Relaxed structures: R-3 Zn2SiO4(11-20) on Pca21 ZrO2(110)

1 cell of Zn2SiO4(11-20) on 2 of ZrO2(110), with [1-10-1] along [1-11]; the film is strained by +4.0% and −4.1% in the plane and −0.3% along its normal. The learned potential PET-MAD placed the film on the substrate, for up to three pairs of terminations. DFT then relaxed up to 6 Å on each side of the interface, with the rest of the substrate held and the rest of the film rigid, and the same atoms of each slab alone.

The strained slab of R-3 Zn2SiO4(11-20) alone (72 O, 18 Si and 36 Zn atoms), relaxed in r2SCAN+rVV10:
126
Lattice="5.0854 7.3101 0 -5.0854 7.3101 0 0 0 33.6" pbc="T T F"
O 1.604 5.607 6.65
O -1.869 10.73 6.668
O -2.675 6.552 6.891
Si 2.393 4.505 7.496
Zn -1.204 9.464 7.806
Zn 0.904 6.763 7.88
Zn -2.007 5.131 8.034
O 0.178 0.652 8.066
Si -3.41 7.239 8.142
Zn -0.105 2.51 8.28
O -1.918 3.218 8.443
O 1.298 3.723 8.521
O 3.412 5.267 8.6
O 2.104 8.084 8.576
O 0.475 10.137 8.561
O -2.396 8.382 8.779
O -0.499 6.086 8.95
Zn 3.753 7.114 9.03
Si 1.928 9.616 9.086
O -3.587 5.949 9.168
Zn 0.054 11.95 9.167
Zn 1.431 3.81 10.462
Si -0.344 6.178 10.575
Zn -2.079 8.638 10.684
O 2.017 9.715 10.715
O 1.125 5.625 11.016
O 3.936 7.418 10.972
O -0.439 7.725 11.047
O -0.004 2.524 11.085
O -1.935 10.519 11.058
O 0.195 12.039 11.106
O -1.532 5.283 11.213
O -3.575 7.718 11.407
Zn -1.667 3.415 11.636
Zn -3.374 5.811 11.598
Si 0.035 0.987 11.687
Zn 2.566 6.459 12.043
Zn 0.811 8.812 12.022
Si -0.873 11.294 12.037
O 3.435 5.032 13.014
O -0.141 10.189 12.964
O -0.165 0.893 13.3
O 1.695 7.648 13.283
O -1.903 3.51 13.567
O -3.414 5.661 13.619
Zn -1.038 2.081 14.54
Si -2.682 4.555 14.545
Zn -4.369 7.037 14.56
Si 1.495 7.532 14.896
Zn -0.201 10.009 14.897
Zn 3.193 5.088 14.96
O 0.047 8.142 15.298
O 1.512 5.969 15.379
O -1.619 5.317 15.534
O -1.969 10.54 15.514
O 1.327 11.065 15.484
O 0.437 2.896 15.578
O -3.089 8.101 15.578
O 2.711 8.402 15.563
O -0.466 13.433 15.799
Zn -1.468 7.18 16.048
Zn 0.139 4.738 16.087
Si -3.207 9.636 16.088
Zn 1.392 11.112 17.432
Si -0.347 13.523 17.427
Zn 2.996 8.667 17.471
O -3.09 9.723 17.718
O 4.619 7.748 17.937
O 1.096 12.956 17.936
O -1.937 3.22 17.986
O 0.207 4.782 18.035
O 3.502 5.308 18.003
O -1.181 7.445 17.956
O 0.019 9.879 18.138
O 1.484 7.705 18.221
Zn 1.735 5.839 18.62
Si 0.036 8.316 18.622
Zn -1.663 10.759 18.555
Zn 0.811 1.502 18.957
Si -0.873 3.984 18.972
Zn -2.519 6.459 18.979
O -0.141 2.879 19.899
O -1.65 5.032 19.949
O -3.391 7.648 20.218
O -0.165 8.203 20.235
O -1.904 10.82 20.502
O 1.671 5.661 20.554
Si 2.403 4.555 21.48
Zn 0.716 7.037 21.495
Zn -1.038 9.391 21.475
Si -3.604 7.581 21.837
Zn -0.13 2.768 21.854
Zn -1.902 5.179 21.871
O 0.026 0.888 22.149
O 2.071 8.162 22.308
O 3.491 5.344 22.415
O -3.569 6.039 22.427
O 0.471 10.25 22.444
O -1.921 3.329 22.522
O 1.361 3.805 22.47
O -2.4 8.455 22.524
O -0.483 6.177 22.737
Si 1.9 9.641 22.906
Zn 3.615 7.202 22.953
Zn 0.082 12.044 23.087
Si -0.328 6.302 24.372
Zn -2.126 8.826 24.43
Zn 1.595 4.071 24.451
O 2.078 9.604 24.541
O 4.237 7.416 24.716
O -0.496 7.853 24.818
O 0.124 2.731 24.884
Zn -1.587 3.547 24.856
O 1.081 5.804 24.909
O -1.776 10.651 24.878
O -1.625 5.437 24.975
O 0.378 12.086 25.012
Zn -3.422 6.122 25.169
Si 0.03 1.228 25.526
O -3.503 7.965 25.504
Zn 0.7 9.015 25.71
Si -0.766 11.349 26.008
Zn 3.589 6.841 26.643
O 3.492 5.079 26.896
O -0.018 10.221 26.867
O -0.729 1.202 26.956

The interface (152 O, 18 Si, 36 Zn and 40 Zr atoms), relaxed in r2SCAN+rVV10:
246
Lattice="5.0854 7.3101 0 -5.0854 7.3101 0 0 0 53.76" pbc="T T F"
O -2.263 5.507 7.241
O 2.822 5.507 7.241
Zr 2.353 3.627 8.008
Zr 2.353 10.938 8.008
O -1.233 8.893 8.111
O 3.853 8.893 8.111
O -3.714 8.977 8.129
O 1.371 8.977 8.129
Zr -2.463 7.285 8.172
Zr 2.622 7.285 8.172
O 0.573 4.38 8.271
O 0.573 11.69 8.271
O -3.842 6.842 9.628
O 1.244 6.842 9.628
Zr 0.016 1.344 9.746
O -1.921 4.057 9.711
Zr 0.017 8.654 9.746
O -1.921 11.367 9.711
O -1.265 6.774 9.804
O 3.82 6.774 9.804
Zr 0.008 5.056 10.067
Zr 0.008 12.366 10.067
O 0.665 3.089 10.59
O 0.665 10.399 10.59
O -1.873 8.928 10.955
O 3.212 8.928 10.955
Zr -2.566 6.98 11.543
Zr 2.52 6.98 11.543
Zr -2.551 10.694 11.672
Zr 2.534 10.694 11.672
O 1.275 5.254 11.78
O 1.275 12.564 11.78
O -1.274 5.104 11.896
O -4.384 8.011 11.85
O 0.701 8.011 11.85
O -1.274 12.414 11.896
O 1.272 3.077 13.312
O -1.833 7.494 13.345
O 3.252 7.495 13.345
O 1.271 10.387 13.312
O -1.271 2.944 13.44
O -1.271 10.254 13.44
Zr 0.008 4.796 13.566
Zr 0.008 12.106 13.566
Zr 0.008 1.261 13.691
Zr 0.008 8.571 13.691
O -4.376 6.601 14.203
O 0.709 6.601 14.203
O -1.833 5.098 14.655
O 3.252 5.098 14.655
Zr -2.534 10.439 15.168
Zr 2.551 10.439 15.168
Zr -2.534 6.904 15.293
Zr 2.551 6.904 15.293
O -3.814 8.756 15.419
O 1.272 8.756 15.419
O 0.709 4.205 15.514
O -1.271 8.623 15.547
O 3.814 8.623 15.547
O 0.709 11.515 15.514
O -1.833 3.693 16.997
O -3.814 6.585 16.964
O 1.271 6.585 16.964
O -1.833 11.003 16.997
O -1.271 6.452 17.092
O 3.814 6.452 17.092
Zr 0.008 0.994 17.218
Zr 0.008 8.304 17.218
Zr 0.008 4.769 17.343
Zr 0.008 12.079 17.343
O 0.709 2.799 17.855
O 0.709 10.109 17.855
O -1.834 8.607 18.308
O 3.252 8.607 18.308
Zr -2.534 6.637 18.82
Zr 2.551 6.637 18.82
Zr -2.534 10.412 18.945
Zr 2.551 10.412 18.945
O 1.272 4.954 19.071
O 1.271 12.264 19.071
O -1.271 4.821 19.199
O -4.376 7.713 19.166
O 0.709 7.713 19.166
O -1.271 12.131 19.199
O 1.29 2.761 20.62
O 3.249 7.089 20.624
O 1.286 10.16 20.626
O -1.888 7.14 20.655
O -1.26 2.667 20.776
Zr 0.04 4.46 20.834
O -1.27 10.013 20.797
Zr 0.056 11.83 20.838
Zr -0.004 0.918 20.994
Zr -0.076 8.25 20.968
O 0.646 6.336 21.378
O -4.352 6.332 21.489
O -1.509 4.778 22.267
O -1.486 12.117 22.28
Zr -2.465 10.105 22.539
Zr 2.614 10.099 22.522
Zr 2.279 6.558 22.639
O 1.129 4.243 22.733
O 3.667 8.172 22.699
O 1.16 8.581 22.669
Zr -2.64 6.517 22.798
O -1.401 8.191 22.806
O -3.982 8.657 22.831
O 1.124 11.494 22.897
O -1.243 2.822 24.218
O 0.958 6.564 24.247
O -1.183 10.269 24.166
Zr -0.327 12.113 24.184
Zr -0.159 4.692 24.289
O 3.505 6.344 24.306
O -4.14 6.562 24.289
Zr -0.392 0.761 24.421
O -1.509 6.231 24.508
Zr -0.266 8.183 24.589
O 1.007 3.934 25.574
O 1.177 9.239 25.769
O -1.465 8.368 26.18
O -0.166 12.233 26.305
O 3.971 7.477 26.41
Zn 2.41 8.491 27.032
Zn 0.667 10.603 27.058
Si 4.209 6.067 27.245
Zn 1.588 4.021 27.323
Si -1.829 8.778 27.682
O -3.292 9.458 27.877
O 2.934 5.329 27.976
O -0.243 4.572 28.12
O 2.137 11.511 28.139
O -1.396 2.134 28.247
O -0.699 9.833 28.244
Zn -0.181 6.433 28.301
O 1.326 7.609 28.446
O 0.099 13.93 28.43
O -1.838 7.359 28.524
Zn 0.271 1.252 28.676
Si -1.497 3.679 28.699
Zn -3.23 5.992 28.781
Zn 3.145 5.206 29.96
Si 1.456 7.651 30.082
Zn -0.34 10.089 30.135
O -1.39 3.85 30.329
O 0.176 6.686 30.538
O 0.558 1.576 30.595
O 2.857 7.029 30.599
O -0.203 11.952 30.628
O -3.119 6.175 30.71
O 1.259 9.145 30.654
O 1.767 3.994 30.754
O -1.841 9.139 30.914
Zn 0.069 4.826 31.201
Zn -1.613 7.262 31.236
Si -3.304 9.742 31.262
Zn 4.31 7.88 31.621
Zn 2.554 10.232 31.599
Si 0.87 12.715 31.614
O 1.602 11.609 32.541
O 0.093 13.762 32.592
O 1.578 2.313 32.878
O 3.438 9.068 32.86
O -0.16 4.931 33.144
O -1.671 7.081 33.196
Zn 0.705 3.502 34.117
Si -0.939 5.975 34.123
Zn -2.626 8.458 34.138
Si 3.238 8.953 34.474
Zn 1.543 11.429 34.475
Zn -0.149 13.819 34.538
O 1.79 9.563 34.875
O 3.255 7.389 34.956
O -0.631 2.513 35.141
O -2.016 5.176 35.062
O 0.124 6.738 35.111
O -0.227 11.96 35.092
O 2.18 4.316 35.156
O -1.346 9.521 35.155
O -3.808 7.544 35.376
Zn 0.275 8.601 35.626
Zn 1.883 6.158 35.664
Si -1.464 11.056 35.666
Zn -0.346 2.777 37.049
Zn -1.951 5.223 37.009
Si -3.689 7.633 37.005
O -1.346 11.143 37.296
O 1.277 1.859 37.515
O -2.246 7.067 37.514
O 0.562 8.865 37.534
O -0.194 4.641 37.564
O 1.95 6.203 37.612
O 0.16 14.038 37.58
O 1.762 11.299 37.716
O 3.227 9.125 37.798
Zn 0.08 12.179 38.133
Zn 3.478 7.259 38.198
Si 1.779 9.736 38.2
Si 0.87 5.405 38.55
Zn -2.531 10.232 38.534
Zn -0.776 7.88 38.556
O 1.602 4.299 39.477
O 0.093 6.452 39.527
O -1.648 9.068 39.795
O 1.578 9.623 39.813
O 3.414 7.081 40.131
O -0.161 12.241 40.079
Si 4.146 5.975 41.058
Zn 2.459 8.458 41.073
Zn 0.705 10.812 41.053
Zn 1.613 4.189 41.431
Zn -0.159 6.6 41.449
Si -1.861 9.002 41.414
O -3.316 9.618 41.726
O -1.271 2.272 41.886
O -2.872 4.36 42.021
O 3.104 5.226 42.048
O -1.826 7.459 42.004
O 0.149 14.075 41.993
O -0.178 4.749 42.099
O -0.657 9.875 42.101
O 1.26 7.598 42.315
Zn 0.272 1.312 42.531
Si -1.442 3.751 42.484
Zn -3.26 6.154 42.665
Zn 3.338 5.491 44.028
Si 1.415 7.723 43.95
Zn -0.383 10.247 44.007
O -1.264 3.714 44.119
O 0.895 1.526 44.294
Zn 0.156 4.967 44.433
O 1.246 9.273 44.395
O 1.867 4.152 44.462
O 2.824 7.224 44.487
O -0.033 12.071 44.456
O -2.965 6.197 44.59
O 0.118 6.858 44.552
Zn -1.679 7.542 44.746
Si 1.773 2.648 45.104
O -1.76 9.386 45.082
Zn 2.443 10.436 45.288
Si 0.977 12.769 45.585
Zn 0.247 0.952 46.22
O 1.725 11.641 46.444
O 1.014 2.622 46.534
O 0.15 13.809 46.473
